Relaxed structures from a DFT study of a C dangling bond (backed by three Si) near the interface of SiO2 on the polar faces of 4H-SiC

They can include metastable forms and reference structures, such as a clean host or a free molecule. Learned potentials proposed many of the starting structures, and made any amorphous part.

A periodic cell (C182H15O126Si240, charge +1), relaxed in HSE06:
563
Lattice="10.6704 11.089 0 -11.524 11.089 0 -0.8096 0.6209 25.9901" pbc="T T T"
C 4.045 4.631 0.511
C 3.628 15.723 0.511
C 3.163 7.625 0.636
C 2.736 18.715 0.635
C 0.961 5.3 0.728
C -4.946 6.863 0.71
C 6.148 6.881 0.72
C -2.827 9.031 0.71
C 8.269 9.035 0.712
C 7.534 12.137 0.742
C -3.57 12.151 0.745
C -6.598 12.718 0.658
C 4.505 12.725 0.655
C 0.538 16.391 0.728
C 1.883 2.382 0.773
C -1.087 3.052 0.802
C -1.917 6.069 0.811
C 0.179 8.291 0.813
C -5.797 9.816 0.787
C 5.301 9.824 0.788
C -8.786 10.561 0.771
C 2.314 10.561 0.766
C -0.678 11.203 0.778
C 10.421 11.205 0.779
C 1.456 13.469 0.766
C -1.516 14.14 0.795
C 6.602 14.979 0.787
C -2.344 17.168 0.803
C -0.249 19.383 0.813
C -4.526 14.995 1.122
Si 2.732 5.859 1.179
Si 3.2 13.988 1.24
Si 2.325 16.942 1.178
Si -6.226 8.082 1.339
Si 4.861 8.105 1.343
Si -4.068 10.317 1.274
Si 7.03 10.333 1.282
Si -7.908 13.983 1.25
Si 5.305 16.218 1.3
Si -5.857 16.278 1.298
Si 0.6 3.58 1.397
Si -2.364 4.321 1.399
Si -0.233 6.586 1.444
Si -3.248 7.32 1.356
Si 1.888 8.822 1.352
Si -1.12 9.499 1.387
Si -7.074 11.03 1.374
Si 4.029 11.049 1.369
Si -10.071 11.75 1.394
Si 1.031 11.75 1.39
Si -4.959 13.198 1.393
Si 6.167 13.266 1.361
Si 0.187 14.671 1.393
Si -2.729 15.427 1.411
Si -0.648 17.681 1.444
Si -3.674 18.423 1.362
Si 1.465 19.907 1.354
Si -1.546 20.594 1.388
Si -1.892 12.451 1.506
Si 9.202 12.456 1.51
C 2.746 5.842 3.127
C 2.321 16.932 3.128
C -3.224 7.319 3.237
C -6.223 8.072 3.221
C 4.873 8.077 3.222
C 1.901 8.806 3.237
C -4.066 10.314 3.192
C 7.03 10.314 3.197
C -7.067 11.034 3.249
C 4.032 11.037 3.246
C 6.165 13.241 3.243
C -7.907 13.986 3.171
C 3.191 13.987 3.166
C -5.787 16.188 3.215
C 5.298 16.2 3.199
C -3.65 18.41 3.239
C 1.475 19.895 3.239
C 0.616 3.609 3.271
C -2.365 4.358 3.268
C -0.225 6.572 3.295
C -1.101 9.521 3.265
C -10.059 11.757 3.27
C 1.039 11.757 3.266
C -1.926 12.477 3.337
C 9.172 12.478 3.342
C -4.937 13.244 3.276
C 0.192 14.697 3.267
C -2.795 15.447 3.289
C -0.65 17.663 3.294
C -1.528 20.611 3.266
Si 2.333 4.125 3.83
Si 4.428 6.358 3.828
Si -4.509 8.567 3.839
Si 6.588 8.578 3.843
Si 4.88 14.477 3.848
Si 1.918 15.215 3.826
Si 4.019 17.429 3.828
Si 0.206 1.896 3.93
Si -0.657 4.844 3.898
Si -3.664 5.594 3.859
Si 1.49 7.075 3.857
Si -1.52 7.803 3.894
Si -7.495 9.302 3.873
Si 3.599 9.313 3.873
Si 0.615 10.027 3.886
Si -2.374 10.747 3.906
Si 8.722 10.753 3.907
Si -5.362 11.495 3.877
Si 5.74 11.521 3.868
Si -8.346 12.264 3.867
Si 2.756 12.27 3.862
Si -0.216 12.983 3.927
Si -3.222 13.713 3.909
Si 7.868 13.723 3.897
Si -6.231 14.469 3.867
Si -1.059 15.939 3.902
Si -4.084 16.697 3.872
Si 1.072 18.162 3.857
Si -1.942 18.898 3.896
Si 0.188 21.115 3.888
C 2.341 4.125 5.736
C -3.659 5.596 5.746
C 4.453 6.341 5.725
C 1.492 7.073 5.748
C -4.51 8.566 5.735
C 6.588 8.567 5.736
C 4.883 14.47 5.744
C 1.915 15.214 5.733
C 4.024 17.433 5.728
C 1.065 18.162 5.748
C 0.198 1.897 5.799
C -0.657 4.849 5.772
C -1.515 7.807 5.771
C -7.493 9.304 5.762
C 3.605 9.305 5.761
C 0.619 10.029 5.776
C -2.376 10.754 5.781
C 8.721 10.755 5.782
C -5.357 11.505 5.76
C 5.74 11.506 5.756
C -8.343 12.262 5.763
C 2.755 12.262 5.76
C -0.229 12.985 5.796
C -3.229 13.721 5.778
C 7.867 13.721 5.773
C -6.216 14.47 5.754
C -1.084 15.938 5.773
C -4.084 16.686 5.752
C -1.942 18.897 5.773
C 0.192 21.118 5.778
Si 0.636 3.628 6.385
Si -2.373 4.361 6.375
Si 2.757 5.842 6.385
Si -0.219 6.578 6.373
Si -3.235 7.326 6.364
Si -6.215 8.066 6.373
Si 4.884 8.071 6.373
Si 1.905 8.798 6.393
Si -1.088 9.53 6.402
Si -4.082 10.274 6.401
Si 7.013 10.28 6.4
Si -7.066 11.024 6.397
Si 4.035 11.028 6.394
Si -10.046 11.757 6.409
Si 1.055 11.756 6.407
Si -1.944 12.481 6.392
Si 9.149 12.485 6.39
Si -4.942 13.224 6.386
Si 6.156 13.227 6.38
Si -7.919 13.98 6.396
Si 3.185 13.981 6.389
Si 0.215 14.715 6.384
Si -2.796 15.451 6.381
Si -5.797 16.201 6.369
Si 5.3 16.2 6.362
Si 2.335 16.933 6.385
Si -0.643 17.671 6.375
Si -3.661 18.422 6.369
Si 1.478 19.887 6.394
Si -1.516 20.623 6.404
C -2.367 4.358 8.249
C -0.212 6.583 8.245
C -3.237 7.334 8.235
C -5.799 16.202 8.243
C 5.298 16.202 8.241
C -0.639 17.671 8.245
C -3.663 18.423 8.237
C 0.644 3.629 8.258
C 2.76 5.842 8.277
C -6.212 8.065 8.264
C 4.885 8.064 8.263
C -9.191 8.797 8.279
C 1.906 8.798 8.278
C -1.087 9.536 8.281
C -4.084 10.281 8.287
C 7.013 10.281 8.287
C -7.064 11.022 8.287
C 4.033 11.022 8.286
C -10.046 11.76 8.293
C 1.052 11.76 8.291
C -1.948 12.48 8.258
C 9.149 12.481 8.257
C -4.944 13.215 8.261
C 6.152 13.216 8.259
C -7.912 13.975 8.287
C 3.186 13.975 8.284
C 0.217 14.718 8.257
C -2.794 15.447 8.25
C 2.331 16.931 8.278
C -1.514 20.625 8.283
Si -1.058 3.106 8.85
Si -1.935 6.116 8.824
Si -4.533 14.947 8.838
Si 6.564 14.947 8.835
Si -2.361 17.206 8.826
Si 1.051 5.347 8.912
Si -4.934 6.831 8.889
Si -7.909 7.566 8.917
Si 3.188 7.567 8.917
Si 0.198 8.301 8.902
Si -2.801 9.045 8.904
Si -5.79 9.783 8.924
Si 5.308 9.786 8.923
Si -8.767 10.523 8.918
Si 2.332 10.524 8.917
Si -11.763 11.267 8.91
Si -0.664 11.266 8.91
Si -3.65 12.006 8.919
Si 7.446 12.009 8.918
Si -6.643 12.741 8.944
Si 4.455 12.742 8.941
Si -9.616 13.491 8.928
Si 1.484 13.49 8.926
Si -1.483 14.194 8.851
Si -7.492 15.698 8.92
Si 3.607 15.698 8.918
Si 0.626 16.436 8.912
Si -5.361 17.922 8.891
Si -0.229 19.391 8.903
Si -3.228 20.137 8.905
C -1.044 3.093 10.706
C -1.935 6.121 10.669
C -1.471 14.182 10.707
C -4.541 14.937 10.683
C 6.556 14.937 10.682
C -2.362 17.21 10.67
C 1.052 5.342 10.816
C -4.932 6.83 10.781
C -7.904 7.567 10.818
C 3.193 7.568 10.818
C 0.194 8.295 10.788
C -2.802 9.045 10.794
C -5.788 9.784 10.823
C 5.309 9.784 10.823
C -8.77 10.524 10.802
C 2.328 10.524 10.801
C -11.766 11.274 10.797
C -0.668 11.275 10.796
C -3.646 12.012 10.823
C 7.451 12.012 10.823
C -9.616 13.499 10.828
C 1.481 13.499 10.827
C -7.486 15.698 10.821
C 3.611 15.698 10.82
C 0.625 16.431 10.816
C -5.359 17.92 10.782
C -0.233 19.384 10.788
C -3.229 20.134 10.795
C -6.644 12.739 10.867
C 4.453 12.739 10.866
Si -2.365 4.354 11.089
Si -2.791 15.443 11.091
Si -5.326 5.093 11.386
Si -0.258 6.561 11.395
Si -3.216 7.299 11.386
Si -9.2 8.799 11.418
Si 1.896 8.799 11.418
Si -1.084 9.542 11.393
Si -4.078 10.28 11.439
Si 7.019 10.281 11.439
Si -10.053 11.764 11.407
Si 1.045 11.765 11.406
Si 6.178 13.254 11.45
Si -5.753 16.182 11.388
Si -0.684 17.65 11.396
Si -3.642 18.388 11.387
Si -1.511 20.632 11.394
Si -1.511 1.426 11.454
Si 0.603 3.622 11.457
Si 2.764 5.844 11.453
Si -6.196 8.06 11.463
Si 4.9 8.061 11.464
Si -7.076 10.998 11.48
Si 4.021 10.998 11.48
Si -1.937 12.515 11.454
Si -4.919 13.253 11.451
Si -7.924 13.991 11.501
Si 3.174 13.991 11.5
Si 0.177 14.711 11.457
Si 2.338 16.932 11.452
C -2.358 4.337 12.811
C -2.785 15.426 12.812
C -5.279 5.081 13.263
C -0.285 6.53 13.293
C -3.196 7.268 13.277
C -9.22 8.795 13.289
C 1.878 8.795 13.289
C -1.081 9.557 13.259
C -4.078 10.279 13.324
C 7.019 10.28 13.324
C -10.048 11.766 13.261
C 1.049 11.767 13.26
C -5.706 16.17 13.264
C -0.712 17.619 13.293
C -3.623 18.357 13.278
C -1.508 20.646 13.26
C -1.515 1.452 13.426
C 0.563 3.626 13.406
C 2.785 5.858 13.353
C -6.178 8.054 13.401
C 4.919 8.054 13.402
C -7.078 10.979 13.4
C 4.019 10.979 13.401
C -1.942 12.541 13.425
C -4.903 13.267 13.378
C 6.194 13.267 13.378
C 0.137 14.714 13.405
C 2.358 16.947 13.353
C -7.942 14.011 13.458
C 3.155 14.011 13.458
Si -0.905 4.792 13.841
Si -3.459 5.435 13.786
Si -1.502 7.813 13.84
Si -1.331 15.881 13.841
Si -3.886 16.524 13.787
Si -1.929 18.902 13.841
Si -2.742 2.881 13.87
Si -6.542 6.297 13.917
Si 4.555 6.297 13.918
Si 1.421 7.07 13.891
Si -10.48 10.045 13.88
Si 0.617 10.046 13.879
Si -2.368 10.774 13.925
Si 8.729 10.774 13.925
Si -3.169 13.97 13.87
Si 0.994 18.159 13.891
Si 0.224 1.872 13.99
Si 2.245 4.197 14.039
Si -4.433 8.525 13.956
Si 6.664 8.526 13.956
Si -7.542 9.214 14.03
Si 3.554 9.214 14.032
Si -5.355 11.518 13.963
Si 5.742 11.519 13.964
Si -8.363 12.236 13.959
Si 2.734 12.236 13.959
Si -0.203 12.961 13.989
Si -6.176 14.503 13.957
Si 4.922 14.504 13.956
Si 1.819 15.285 14.039
C -2.378 4.407 15.127
C -2.805 15.495 15.127
H 1.265 7.138 15.338
H 0.837 18.227 15.338
O -6.303 6.161 15.544
O 4.793 6.16 15.545
O -1.557 7.942 15.469
O -10.427 10.213 15.523
O 0.669 10.214 15.522
O -1.985 19.031 15.47
O 0.427 1.655 15.649
O -4.103 8.56 15.585
O 6.993 8.56 15.585
O -7.773 8.937 15.645
O 3.324 8.935 15.647
O -2.361 10.511 15.554
O 8.736 10.511 15.554
O -5.462 11.536 15.578
O 5.638 11.536 15.58
O -8.572 12.117 15.587
O 2.523 12.116 15.587
O -0.001 12.745 15.648
O -6.012 14.717 15.585
O 5.085 14.719 15.585
O 1.989 4.487 15.653
O 1.563 15.575 15.653
Si -2.607 9.001 16.12
Si -3.036 20.09 16.12
H -2.396 4.447 16.212
Si -9.995 11.631 16.214
Si 1.1 11.632 16.213
H -2.822 15.536 16.212
Si -6.342 16.001 16.514
Si 4.757 16.003 16.513
H -0.7 1.764 17.087
Si 2.397 5.135 17.09
O 2.44 6.749 17.086
Si -8.023 8.244 17.106
Si 3.072 8.246 17.109
Si -5.304 11.836 17.143
Si 5.791 11.842 17.144
H -1.127 12.856 17.084
Si 1.971 16.224 17.089
O 2.013 17.838 17.082
O -4.075 12.863 17.324
O 7.023 12.865 17.326
O -7.648 15.658 17.397
O 3.45 15.66 17.397
O -4.828 5.276 17.647
O -5.258 16.363 17.649
O -2.341 8.944 17.686
O -6.637 12.542 17.749
O 4.458 12.557 17.74
O -2.774 20.034 17.687
O -6.565 8.186 17.786
O 4.527 8.192 17.796
O -9.872 11.491 17.814
O 1.22 11.492 17.813
O -1.08 1.548 17.947
O -5.026 10.402 17.854
O 6.06 10.41 17.862
O -1.507 12.64 17.944
O -9.018 9.095 18.057
O 2.074 9.097 18.058
O 1.507 4.588 18.324
O 1.08 15.68 18.324
Si -2.917 13.249 18.381
Si 8.181 13.25 18.383
O -2.378 3.782 18.507
O -2.813 14.87 18.506
Si -5.519 9.066 18.628
Si 5.572 9.073 18.639
O -2.144 6.481 18.711
O -2.582 17.57 18.709
Si -2.707 7.986 18.93
Si -9.618 10.318 18.93
Si 1.476 10.321 18.931
Si -3.139 19.078 18.931
O -4.317 8.068 19.033
O -4.749 19.165 19.041
Si -6.973 13.302 19.143
Si 4.123 13.311 19.138
Si -5.22 5.041 19.242
Si -5.654 16.123 19.242
O -8.534 13.692 19.273
O 2.562 13.697 19.275
O -6.045 14.57 19.413
O 5.051 14.579 19.413
Si -2.401 5.074 19.484
Si -2.837 16.163 19.481
Si 1.888 3.71 19.644
Si 1.458 14.803 19.646
H -6.268 5.941 19.715
O 0.07 10.022 19.658
H -6.704 17.02 19.714
O -0.357 21.111 19.651
O -3.344 12.554 19.78
O 7.75 12.559 19.783
O -6.231 9.556 19.978
O 4.863 9.559 19.993
O -3.877 5.229 20.127
O -4.312 16.317 20.128
O 0.535 3.01 20.19
O -8.585 10.652 20.155
O 2.511 10.662 20.151
O 0.102 14.101 20.186
O -2.052 8.597 20.26
O -6.57 12.252 20.294
O 4.533 12.257 20.282
O -2.477 19.685 20.259
O -1.311 4.851 20.65
O -1.748 15.939 20.647
Si -7.037 10.758 20.662
Si 4.057 10.771 20.663
Si -1.006 9.688 20.813
Si -1.433 20.782 20.807
O 2.444 4.657 20.869
O 2.007 15.748 20.874
Si -0.507 3.599 21.291
O -1.847 10.976 21.316
O 9.249 10.978 21.31
Si -2.844 12.254 21.277
Si 8.253 12.258 21.279
Si -0.942 14.689 21.286
O -1.545 2.459 21.742
O -1.974 13.547 21.741
O 1.068 6.696 21.769
O 0.633 17.79 21.763
O -0.239 9.009 22.071
O -0.663 20.109 22.066
Si 1.669 5.243 22.169
O -6.564 10.659 22.213
O 4.515 10.691 22.219
O -4.17 12.028 22.204
O 6.931 12.028 22.21
Si 1.228 16.336 22.171
O 0.427 4.219 22.488
O -0.017 15.312 22.486
Si 0.195 7.629 22.759
Si -0.226 18.732 22.755
Si -5.468 11.519 23.052
Si 5.627 11.534 23.058
O -1.123 6.784 23.217
O -1.547 17.889 23.218
O 2.568 5.492 23.499
O 2.102 16.587 23.512
O -6.316 12.637 23.827
O 4.81 12.664 23.846
O 0.716 19.016 24.049
O -2.272 4.463 24.13
O 1.139 7.907 24.055
O -2.707 15.57 24.129
O 3.689 14.791 24.24
O -1.337 2.038 24.342
O -6.027 5.997 24.325
O 3.923 8.149 24.282
O -7.167 8.19 24.287
O -4.43 8.253 24.3
O 2.37 10.107 24.348
O 6.159 10.647 24.291
O -4.912 10.673 24.304
O -0.003 11.289 24.346
O -1.846 13.105 24.347
O -7.382 14.783 24.261
O -4.849 19.334 24.315
O -8.715 10.124 24.354
O -2.373 10.359 24.364
O -11.102 11.249 24.354
O -8.905 12.68 24.393
O 2.213 12.665 24.378
O -6.408 17.056 24.395
O -2.816 21.471 24.361
Si -1.509 5.877 24.487
Si -1.925 16.977 24.481
Si -7.83 16.256 24.614
Si 3.248 16.264 24.611
Si -5.786 7.517 24.833
Si 5.317 7.516 24.841
Si -8.662 8.567 24.775
Si 2.43 8.554 24.773
Si -3.781 9.672 24.845
Si 7.31 9.682 24.847
Si -7.441 13.28 24.753
Si 3.661 13.294 24.758
Si -9.604 11.325 24.919
Si 1.499 11.325 24.913
Si -1.474 11.626 24.906
Si 9.629 11.634 24.906
Si -2.302 3.124 25.069
Si -2.768 14.231 25.059
O -0.103 5.663 25.311
O -0.527 16.751 25.31
O -2.54 6.77 25.371
O 7.023 13.23 25.359
O -4.174 13.346 25.373
O -2.954 17.869 25.372
H 0.992 3.011 25.669
H -0.652 8.866 25.709
H -6.639 10.447 25.684
H 4.463 10.455 25.685
H 0.568 14.098 25.662
H 5.823 15.587 25.683
H -1.076 19.96 25.709
